Relaxed structures: I4/mmm NbGa3(112) on Fm-3m SrO(100)

1 cell of NbGa3(112) on 2 of SrO(100), with [1-10] along [001]; the film is strained by +0.9% and −3.7% in the plane and +0.7% along its normal. The learned potential PET-MAD placed the film on the substrate, for up to three pairs of terminations. DFT then relaxed up to 6 Å on each side of the interface, with the rest of the substrate held and the rest of the film rigid, and the same atoms of each slab alone.

The interface (18 Ga, 6 Nb, 14 O and 14 Sr atoms), relaxed in r2SCAN+rVV10:
52
Lattice="3.6408 3.6408 0 -3.6408 3.6408 0 0 0 44.8" pbc="T T F"
Sr 0 0 7.253
Sr 0 3.641 7.253
O -1.822 5.457 7.324
O 1.819 5.457 7.324
O -0.001 0.001 9.804
Sr -1.82 1.822 9.803
Sr 1.821 1.822 9.803
O -0.001 3.642 9.804
Sr 0 0 12.384
O -1.82 1.82 12.384
O 1.82 1.82 12.384
Sr 0 3.641 12.384
O 0 0 14.959
Sr -1.82 1.82 14.959
Sr 1.82 1.82 14.959
O 0 3.641 14.959
Sr 0 0 17.533
O -1.82 1.82 17.533
O 1.82 1.82 17.533
Sr 0 3.641 17.533
Sr -1.813 1.814 20.094
O -3.635 3.635 20.106
O 0.008 3.633 20.113
Sr -1.813 5.455 20.058
O -1.811 1.811 22.431
Sr -3.626 3.627 22.749
Sr 0.015 3.627 22.778
O -1.786 5.428 23.284
Nb 1.788 1.854 25.427
Ga -0.038 0.039 25.669
Ga -0.905 2.709 25.681
Ga 0.932 4.546 25.681
Ga 0.797 2.844 27.881
Nb -1.011 1.012 28.023
Ga -1.914 3.741 27.96
Ga -0.1 5.556 27.96
Ga 0.751 1.073 30.274
Ga -1.981 1.981 30.277
Ga 2.568 2.89 30.274
Nb -0.16 3.801 30.255
Ga -0.234 2.055 32.564
Nb -2.964 2.965 32.564
Ga 1.587 3.875 32.564
Ga -1.144 4.785 32.564
Nb 1.504 2.139 34.837
Ga -0.208 0.21 34.882
Ga -1.187 3.033 34.883
Ga 0.609 4.83 34.887
Nb -1.273 1.276 36.998
Ga -2.205 4 37.202
Ga -0.349 5.856 37.209
Ga 0.581 3.058 37.622

The strained slab of I4/mmm NbGa3(112) alone (18 Ga and 6 Nb atoms), relaxed in r2SCAN+rVV10:
24
Lattice="3.6408 3.6408 0 -3.6408 3.6408 0 0 0 25.6" pbc="T T F"
Ga -0.091 0.092 6.665
Ga -0.93 2.791 7.005
Ga 0.851 4.573 7.005
Nb 1.748 1.894 7.202
Ga 0.698 2.944 9.329
Ga -1.958 3.763 9.316
Ga -0.122 5.6 9.316
Nb -1.013 1.014 9.365
Ga 0.729 1.097 11.636
Ga -2.02 2.021 11.616
Ga 2.545 2.913 11.636
Nb -0.182 3.825 11.679
Ga -0.251 2.072 13.942
Nb -2.981 2.982 13.942
Ga 1.57 3.893 13.942
Ga -1.161 4.803 13.942
Nb 1.488 2.156 16.215
Ga -0.225 0.228 16.26
Ga -1.204 3.05 16.261
Ga 0.593 4.847 16.265
Nb -1.289 1.293 18.376
Ga -2.222 4.018 18.58
Ga -0.366 5.873 18.586
Ga 0.564 3.075 19
